Relaxed surfaces of TbIn3Au4Cu16 (P-43m)

Miller indices refer to the conventional cell with roughly a = 7.0 Å. A slab's termination, or an adsorbate's site, needn't be the most stable one. Unless it was free, the lattice is the bulk crystal's, which may come from another functional.

A (111) slab (12 Au, 48 Cu, 9 In and 3 Tb atoms), relaxed in r2SCAN with the first 36 atoms held:
72
Lattice="9.8788 0 0 4.9394 8.5553 0 0 0 26.0104" pbc="T T F"
Au 4.939 2.852 6.233
Cu 1.226 0.708 6.535
Cu 8.653 0.708 6.535
Cu 4.939 7.14 6.535
Cu 3.7 0.666 6.586
Cu 6.179 0.666 6.586
Cu 2.427 2.871 6.586
Cu 7.452 2.871 6.586
Cu 3.667 5.018 6.586
Cu 6.212 5.018 6.586
Cu 8.645 4.991 6.608
Cu 11.113 4.991 6.608
Cu 9.879 7.128 6.608
Au 9.879 2.829 7.704
Au 7.389 7.141 7.704
Au 12.368 7.141 7.704
Cu 2.493 1.44 8.535
Cu 7.385 1.44 8.535
Cu 4.939 5.676 8.535
Cu 9.879 5.704 8.533
Tb 0 0 9.005
In 4.939 0.041 9.052
In 2.505 4.257 9.052
In 7.374 4.257 9.052
Cu 2.51 0.009 10.538
Cu 7.369 0.009 10.538
Cu 3.716 2.146 10.522
Cu 6.162 2.146 10.522
Cu 1.262 2.169 10.538
Cu 8.616 2.169 10.538
Cu 4.939 4.264 10.522
Cu 9.879 4.263 10.473
Cu 3.692 6.378 10.538
Cu 6.187 6.378 10.538
Cu 8.632 6.424 10.473
Cu 11.126 6.424 10.473
Au 0 0 12.017
Au 7.419 4.283 12.077
Au 12.339 4.283 12.077
Au 9.879 8.544 12.077
Cu 9.879 2.806 12.512
Cu 7.369 7.152 12.512
Cu 12.388 7.152 12.512
Cu 4.939 2.852 12.554
In 2.484 1.434 13.032
In 7.395 1.434 13.032
In 4.939 5.687 13.032
Tb 9.879 5.704 13.041
Cu 9.879 1.403 14.506
Cu 8.617 3.521 14.515
Cu 11.141 3.521 14.515
Cu 7.357 5.702 14.515
Cu 12.4 5.702 14.515
Cu 6.155 7.854 14.506
Cu 8.62 7.888 14.515
Cu 11.138 7.888 14.515
Cu 13.603 7.854 14.506
Cu 4.939 1.43 14.595
Cu 3.708 3.562 14.595
Cu 6.17 3.562 14.595
Au 9.879 5.704 16.026
Au 2.501 1.444 16.142
Au 7.378 1.444 16.142
Au 4.939 5.668 16.142
Cu 0 0 16.546
Cu 7.512 4.337 16.557
Cu 12.246 4.337 16.557
Cu 9.879 8.437 16.557
In 9.879 2.846 16.917
In 7.404 7.132 16.917
In 12.354 7.132 16.917
Tb 4.939 2.852 17.067

A (111) slab (12 Au, 48 Cu, 9 In and 3 Tb atoms), relaxed in r2SCAN with the first 36 atoms held:
72
Lattice="9.8788 0 0 4.9394 8.5553 0 0 0 26.0104" pbc="T T F"
Tb 4.939 2.852 6.459
In 9.879 2.852 6.589
In 7.409 7.129 6.589
In 12.348 7.129 6.589
Cu 0 0 6.952
Cu 7.502 4.331 6.958
Cu 12.256 4.331 6.958
Cu 9.879 8.448 6.958
Au 2.499 1.443 7.367
Au 7.38 1.443 7.367
Au 4.939 5.67 7.367
Au 9.879 5.704 7.487
Cu 4.939 1.432 8.942
Cu 3.71 3.562 8.942
Cu 6.169 3.562 8.942
Cu 9.879 1.403 8.991
Cu 8.614 3.522 8.993
Cu 11.144 3.522 8.993
Cu 7.357 5.698 8.993
Cu 12.4 5.698 8.993
Cu 6.154 7.854 8.991
Cu 8.622 7.89 8.993
Cu 11.135 7.89 8.993
Cu 13.603 7.854 8.991
In 2.47 1.426 10.473
In 7.409 1.426 10.473
In 4.939 5.704 10.473
Tb 9.879 5.704 10.473
Cu 9.879 2.806 10.976
Cu 4.939 2.852 10.992
Cu 7.369 7.152 10.976
Cu 12.388 7.152 10.976
Au 0 0 11.509
Au 7.432 4.291 11.472
Au 12.326 4.291 11.472
Au 9.879 8.529 11.472
Cu 2.502 0.006 12.969
Cu 7.377 0.006 12.969
Cu 3.718 2.146 12.999
Cu 6.161 2.146 12.999
Cu 1.256 2.164 12.969
Cu 8.623 2.164 12.969
Cu 4.939 4.262 12.999
Cu 9.879 4.256 13.045
Cu 3.693 6.386 12.969
Cu 6.185 6.386 12.969
Cu 8.625 6.428 13.045
Cu 11.133 6.428 13.045
Tb 0 0 14.509
In 4.939 0.041 14.458
In 2.505 4.257 14.458
In 7.374 4.257 14.458
Cu 2.489 1.437 14.975
Cu 7.39 1.437 14.975
Cu 4.939 5.681 14.975
Cu 9.879 5.704 14.979
Au 9.879 2.829 15.811
Au 7.389 7.141 15.811
Au 12.368 7.141 15.811
Cu 3.7 0.667 16.922
Cu 6.179 0.667 16.922
Cu 2.428 2.871 16.922
Cu 7.451 2.871 16.922
Cu 3.667 5.018 16.922
Cu 6.212 5.018 16.922
Cu 8.644 4.991 16.904
Cu 11.113 4.991 16.904
Cu 9.879 7.129 16.904
Cu 1.226 0.708 16.979
Cu 8.653 0.708 16.979
Cu 4.939 7.14 16.979
Au 4.939 2.852 17.284

A (111) slab with H added as an adsorbate (12 Au, 48 Cu, 1 H, 9 In and 3 Tb atoms), relaxed in r2SCAN with the first 36 atoms held:
73
Lattice="9.8788 0 0 4.9394 8.5553 0 0 0 26.0104" pbc="T T F"
Tb 4.939 2.852 6.459
In 9.879 2.852 6.589
In 7.409 7.129 6.589
In 12.348 7.129 6.589
Cu 0 0 6.952
Cu 7.502 4.331 6.958
Cu 12.256 4.331 6.958
Cu 9.879 8.448 6.958
Au 2.499 1.443 7.367
Au 7.38 1.443 7.367
Au 4.939 5.67 7.367
Au 9.879 5.704 7.487
Cu 4.939 1.432 8.942
Cu 3.71 3.562 8.942
Cu 6.169 3.562 8.942
Cu 9.879 1.403 8.991
Cu 8.614 3.522 8.993
Cu 11.144 3.522 8.993
Cu 7.357 5.698 8.993
Cu 12.4 5.698 8.993
Cu 6.154 7.854 8.991
Cu 8.622 7.89 8.993
Cu 11.135 7.89 8.993
Cu 13.603 7.854 8.991
In 2.47 1.426 10.473
In 7.409 1.426 10.473
In 4.939 5.704 10.473
Tb 9.879 5.704 10.473
Cu 9.879 2.806 10.976
Cu 4.939 2.852 10.992
Cu 7.369 7.152 10.976
Cu 12.388 7.152 10.976
Au 0 0 11.509
Au 7.432 4.291 11.472
Au 12.326 4.291 11.472
Au 9.879 8.529 11.472
Cu 1.254 2.151 12.945
Cu 3.703 6.394 12.945
Cu 2.507 0.002 13.007
Cu 7.38 0.007 12.957
Cu 3.717 2.141 12.979
Cu 6.162 2.146 12.986
Cu 8.623 2.16 12.957
Cu 9.878 4.248 13.039
Cu 4.944 4.266 12.979
Cu 6.191 6.384 13.007
Cu 11.138 6.432 13.039
Cu 8.637 6.421 13.104
In 4.943 0.006 14.419
In 2.477 4.273 14.428
In 7.405 4.271 14.419
Tb 9.876 0.002 14.494
Cu 7.382 1.441 14.954
Cu 2.482 1.55 14.981
Cu 4.838 5.631 14.981
Cu 10.005 5.631 15.025
Au 7.393 7.139 15.69
Au 9.887 2.84 15.765
Au 12.363 7.129 15.765
Au 4.931 2.857 15.853
Cu 3.712 0.686 16.834
Cu 6.201 4.997 16.834
Cu 1.235 0.705 16.95
Cu 6.153 0.693 16.857
Cu 7.416 2.881 16.857
Cu 8.637 4.999 16.881
Cu 4.946 7.133 16.95
Cu 9.868 7.132 16.881
Cu 8.645 0.712 16.957
Cu 2.466 2.873 16.993
Cu 3.684 4.983 16.993
Cu 11.103 4.997 17.09
H 2.48 4.272 17.99

A (111) slab with H added as an adsorbate (12 Au, 48 Cu, 1 H, 9 In and 3 Tb atoms), relaxed in r2SCAN with the first 36 atoms held:
73
Lattice="9.8788 0 0 4.9394 8.5553 0 0 0 26.0104" pbc="T T F"
Tb 4.939 2.852 6.459
In 9.879 2.852 6.589
In 7.409 7.129 6.589
In 12.348 7.129 6.589
Cu 0 0 6.952
Cu 7.502 4.331 6.958
Cu 12.256 4.331 6.958
Cu 9.879 8.448 6.958
Au 2.499 1.443 7.367
Au 7.38 1.443 7.367
Au 4.939 5.67 7.367
Au 9.879 5.704 7.487
Cu 4.939 1.432 8.942
Cu 3.71 3.562 8.942
Cu 6.169 3.562 8.942
Cu 9.879 1.403 8.991
Cu 8.614 3.522 8.993
Cu 11.144 3.522 8.993
Cu 7.357 5.698 8.993
Cu 12.4 5.698 8.993
Cu 6.154 7.854 8.991
Cu 8.622 7.89 8.993
Cu 11.135 7.89 8.993
Cu 13.603 7.854 8.991
In 2.47 1.426 10.473
In 7.409 1.426 10.473
In 4.939 5.704 10.473
Tb 9.879 5.704 10.473
Cu 9.879 2.806 10.976
Cu 4.939 2.852 10.992
Cu 7.369 7.152 10.976
Cu 12.388 7.152 10.976
Au 0 0 11.509
Au 7.432 4.291 11.472
Au 12.326 4.291 11.472
Au 9.879 8.529 11.472
Cu 2.502 0.006 12.96
Cu 7.377 0.006 12.96
Cu 3.714 2.144 13.01
Cu 6.165 2.144 13.01
Cu 1.256 2.164 12.96
Cu 8.622 2.164 12.96
Cu 4.939 4.266 13.01
Cu 9.879 4.253 13.043
Cu 3.694 6.385 12.96
Cu 6.185 6.385 12.96
Cu 8.623 6.429 13.043
Cu 11.135 6.429 13.043
In 4.939 0.058 14.427
In 2.52 4.249 14.427
In 7.359 4.249 14.427
Tb 0 0 14.486
Cu 2.448 1.413 14.982
Cu 7.431 1.413 14.982
Cu 4.939 5.729 14.982
Cu 9.879 5.704 14.972
Au 9.879 2.833 15.751
Au 7.393 7.139 15.751
Au 12.365 7.139 15.751
Cu 3.701 0.661 16.895
Cu 6.178 0.661 16.895
Cu 2.423 2.875 16.895
Cu 7.456 2.875 16.895
Cu 3.661 5.02 16.895
Cu 6.217 5.02 16.895
Cu 8.646 4.992 16.895
Cu 11.111 4.992 16.895
Cu 9.879 7.127 16.895
Cu 1.24 0.716 17.036
Cu 8.639 0.716 17.036
Cu 4.939 7.124 17.036
Au 4.939 2.852 17.283
H 0 0 17.965

A (111) slab with H added as an adsorbate (12 Au, 48 Cu, 1 H, 9 In and 3 Tb atoms), relaxed in r2SCAN with the first 36 atoms held:
73
Lattice="9.8788 0 0 4.9394 8.5553 0 0 0 26.0104" pbc="T T F"
Au 4.939 2.852 6.233
Cu 1.226 0.708 6.535
Cu 8.653 0.708 6.535
Cu 4.939 7.14 6.535
Cu 3.7 0.666 6.586
Cu 6.179 0.666 6.586
Cu 2.427 2.871 6.586
Cu 7.452 2.871 6.586
Cu 3.667 5.018 6.586
Cu 6.212 5.018 6.586
Cu 8.645 4.991 6.608
Cu 11.113 4.991 6.608
Cu 9.879 7.128 6.608
Au 9.879 2.829 7.704
Au 7.389 7.141 7.704
Au 12.368 7.141 7.704
Cu 2.493 1.44 8.535
Cu 7.385 1.44 8.535
Cu 4.939 5.676 8.535
Cu 9.879 5.704 8.533
Tb 0 0 9.005
In 4.939 0.041 9.052
In 2.505 4.257 9.052
In 7.374 4.257 9.052
Cu 2.51 0.009 10.538
Cu 7.369 0.009 10.538
Cu 3.716 2.146 10.522
Cu 6.162 2.146 10.522
Cu 1.262 2.169 10.538
Cu 8.616 2.169 10.538
Cu 4.939 4.264 10.522
Cu 9.879 4.263 10.473
Cu 3.692 6.378 10.538
Cu 6.187 6.378 10.538
Cu 8.632 6.424 10.473
Cu 11.126 6.424 10.473
Au 4.939 8.542 11.999
Au 7.423 4.283 12.056
Au 12.335 4.283 12.056
Au 9.879 8.518 12.058
Cu 4.939 2.844 12.543
Cu 9.879 2.809 12.5
Cu 7.394 7.161 12.522
Cu 12.364 7.161 12.522
In 2.501 1.42 12.995
In 7.378 1.42 12.995
In 4.939 5.676 13.014
Tb 9.879 5.708 13.05
Cu 9.879 1.394 14.463
Cu 8.623 3.524 14.496
Cu 11.135 3.524 14.496
Cu 7.336 5.677 14.487
Cu 12.422 5.677 14.487
Cu 6.155 7.843 14.497
Cu 13.603 7.843 14.497
Cu 4.939 1.388 14.563
Cu 3.707 3.523 14.572
Cu 6.172 3.523 14.572
Cu 8.623 7.874 14.587
Cu 11.135 7.874 14.587
Au 2.4 1.45 16.001
Au 7.479 1.45 16.001
Au 9.879 5.706 16.027
Au 4.939 5.583 16.073
Cu 9.879 0.008 16.525
Cu 7.491 4.311 16.533
Cu 12.267 4.311 16.533
Cu 9.879 8.438 16.675
In 9.879 2.897 16.924
In 7.357 7.072 16.897
In 12.401 7.072 16.897
Tb 4.939 2.708 17.051
H 4.939 0.697 18.037

A (111) slab (12 Au, 48 Cu, 9 In and 3 Tb atoms), relaxed in r2SCAN with the first 36 atoms held:
72
Lattice="9.8788 0 0 4.9394 8.5553 0 0 0 26.0104" pbc="T T F"
Tb 4.939 2.852 6.459
In 9.879 2.852 6.589
In 7.409 7.129 6.589
In 12.348 7.129 6.589
Cu 0 0 6.952
Cu 7.502 4.331 6.958
Cu 12.256 4.331 6.958
Cu 9.879 8.448 6.958
Au 2.499 1.443 7.367
Au 7.38 1.443 7.367
Au 4.939 5.67 7.367
Au 9.879 5.704 7.487
Cu 4.939 1.432 8.942
Cu 3.71 3.562 8.942
Cu 6.169 3.562 8.942
Cu 9.879 1.403 8.991
Cu 8.614 3.522 8.993
Cu 11.144 3.522 8.993
Cu 7.357 5.698 8.993
Cu 12.4 5.698 8.993
Cu 6.154 7.854 8.991
Cu 8.622 7.89 8.993
Cu 11.135 7.89 8.993
Cu 13.603 7.854 8.991
In 2.47 1.426 10.473
In 7.409 1.426 10.473
In 4.939 5.704 10.473
Tb 9.879 5.704 10.473
Cu 9.879 2.806 10.976
Cu 4.939 2.852 10.992
Cu 7.369 7.152 10.976
Cu 12.388 7.152 10.976
Au 0 0 11.509
Au 7.432 4.291 11.472
Au 12.326 4.291 11.472
Au 9.879 8.529 11.472
Cu 2.498 0.005 12.968
Cu 7.38 0.005 12.967
Cu 3.716 2.146 12.985
Cu 6.162 2.146 12.984
Cu 1.253 2.161 12.966
Cu 8.625 2.162 12.967
Cu 4.939 4.264 12.985
Cu 3.694 6.389 12.966
Cu 6.184 6.39 12.968
Cu 9.879 4.252 13.051
Cu 8.622 6.429 13.051
Cu 11.136 6.429 13.051
In 4.939 0.011 14.426
In 2.479 4.272 14.426
In 7.399 4.273 14.426
Tb 9.877 0.001 14.499
Cu 2.507 1.449 14.962
Cu 7.369 1.449 14.962
Cu 4.938 5.66 14.962
Cu 9.88 5.703 14.994
Au 9.877 2.839 15.792
Au 7.396 7.137 15.787
Au 12.359 7.138 15.792
Au 4.938 2.852 15.973
Cu 3.716 0.687 16.881
Cu 6.159 0.687 16.882
Cu 2.451 2.877 16.882
Cu 7.424 2.877 16.882
Cu 3.673 4.994 16.882
Cu 6.202 4.994 16.881
Cu 8.64 4.991 16.921
Cu 11.114 4.99 16.924
Cu 9.876 7.133 16.921
Cu 1.23 0.711 16.966
Cu 8.646 0.712 16.966
Cu 4.938 7.134 16.966

A (111) slab with S added as an adsorbate (12 Au, 48 Cu, 9 In, 1 S and 3 Tb atoms), relaxed in r2SCAN with the first 36 atoms held:
73
Lattice="9.8788 0 0 4.9394 8.5553 0 0 0 26.0104" pbc="T T F"
Au 4.939 2.852 6.233
Cu 1.226 0.708 6.535
Cu 8.653 0.708 6.535
Cu 4.939 7.14 6.535
Cu 3.7 0.666 6.586
Cu 6.179 0.666 6.586
Cu 2.427 2.871 6.586
Cu 7.452 2.871 6.586
Cu 3.667 5.018 6.586
Cu 6.212 5.018 6.586
Cu 8.645 4.991 6.608
Cu 11.113 4.991 6.608
Cu 9.879 7.128 6.608
Au 9.879 2.829 7.704
Au 7.389 7.141 7.704
Au 12.368 7.141 7.704
Cu 2.493 1.44 8.535
Cu 7.385 1.44 8.535
Cu 4.939 5.676 8.535
Cu 9.879 5.704 8.533
Tb 0 0 9.005
In 4.939 0.041 9.052
In 2.505 4.257 9.052
In 7.374 4.257 9.052
Cu 2.51 0.009 10.538
Cu 7.369 0.009 10.538
Cu 3.716 2.146 10.522
Cu 6.162 2.146 10.522
Cu 1.262 2.169 10.538
Cu 8.616 2.169 10.538
Cu 4.939 4.264 10.522
Cu 9.879 4.263 10.473
Cu 3.692 6.378 10.538
Cu 6.187 6.378 10.538
Cu 8.632 6.424 10.473
Cu 11.126 6.424 10.473
Au 12.341 4.29 12.045
Au 14.792 8.55 12.006
Au 7.425 4.256 12.072
Au 9.882 8.53 12.056
Cu 9.884 2.808 12.501
Cu 4.937 2.86 12.546
Cu 7.387 7.151 12.499
Cu 12.388 7.167 12.527
In 2.478 1.43 13.003
In 7.376 1.415 13.046
In 4.922 5.678 13.03
Tb 9.879 5.706 13.038
Cu 6.13 7.834 14.448
Cu 4.914 1.387 14.546
Cu 9.896 1.409 14.499
Cu 8.655 3.53 14.505
Cu 11.182 3.522 14.474
Cu 7.329 5.674 14.464
Cu 12.415 5.699 14.512
Cu 8.596 7.868 14.532
Cu 6.203 3.49 14.598
Cu 3.744 3.554 14.593
Cu 11.118 7.866 14.581
Cu 13.572 7.878 14.555
Au 9.892 5.713 16.003
Au 2.471 1.44 16.059
Au 7.609 1.555 16.057
Au 4.987 5.564 16.11
Cu 12.293 4.312 16.542
Cu 7.541 4.371 16.532
Cu 5.008 8.552 16.522
Cu 9.708 8.374 16.613
In 9.981 2.944 16.936
In 12.443 7.025 16.945
In 7.324 7.091 16.894
Tb 4.986 2.711 17.105
S 6.239 0.58 18.138

A (111) slab with S added as an adsorbate (12 Au, 48 Cu, 9 In, 1 S and 3 Tb atoms), relaxed in r2SCAN with the first 36 atoms held:
73
Lattice="9.8788 0 0 4.9394 8.5553 0 0 0 26.0104" pbc="T T F"
Tb 4.939 2.852 6.459
In 9.879 2.852 6.589
In 7.409 7.129 6.589
In 12.348 7.129 6.589
Cu 0 0 6.952
Cu 7.502 4.331 6.958
Cu 12.256 4.331 6.958
Cu 9.879 8.448 6.958
Au 2.499 1.443 7.367
Au 7.38 1.443 7.367
Au 4.939 5.67 7.367
Au 9.879 5.704 7.487
Cu 4.939 1.432 8.942
Cu 3.71 3.562 8.942
Cu 6.169 3.562 8.942
Cu 9.879 1.403 8.991
Cu 8.614 3.522 8.993
Cu 11.144 3.522 8.993
Cu 7.357 5.698 8.993
Cu 12.4 5.698 8.993
Cu 6.154 7.854 8.991
Cu 8.622 7.89 8.993
Cu 11.135 7.89 8.993
Cu 13.603 7.854 8.991
In 2.47 1.426 10.473
In 7.409 1.426 10.473
In 4.939 5.704 10.473
Tb 9.879 5.704 10.473
Cu 9.879 2.806 10.976
Cu 4.939 2.852 10.992
Cu 7.369 7.152 10.976
Cu 12.388 7.152 10.976
Au 0 0 11.509
Au 7.432 4.291 11.472
Au 12.326 4.291 11.472
Au 9.879 8.529 11.472
Cu 7.377 0.008 12.949
Cu 1.256 2.155 12.941
Cu 8.621 2.163 12.949
Cu 3.702 6.39 12.941
Cu 2.506 0.003 13.003
Cu 3.716 2.145 12.988
Cu 6.162 2.146 12.986
Cu 9.886 4.249 13.045
Cu 4.94 4.265 12.988
Cu 6.19 6.383 13.003
Cu 11.142 6.424 13.045
Cu 8.639 6.419 13.111
In 4.939 0.003 14.415
In 7.407 4.276 14.415
Tb 9.875 0.002 14.493
In 2.482 4.27 14.476
Cu 7.39 1.437 14.946
Cu 2.466 1.572 14.988
Cu 4.811 5.634 14.988
Cu 10.043 5.609 15.041
Au 7.389 7.141 15.642
Au 9.909 2.842 15.741
Au 12.372 7.108 15.741
Au 4.915 2.866 15.779
Cu 3.717 0.676 16.808
Cu 6.151 0.7 16.836
Cu 7.409 2.879 16.836
Cu 6.213 4.998 16.808
Cu 1.229 0.69 16.948
Cu 8.64 0.715 16.95
Cu 8.618 5.002 16.857
Cu 4.956 7.146 16.948
Cu 9.856 7.146 16.857
Cu 2.475 2.789 17.099
Cu 3.762 5.018 17.099
Cu 11.024 5.042 17.225
S 2.517 4.25 18.723
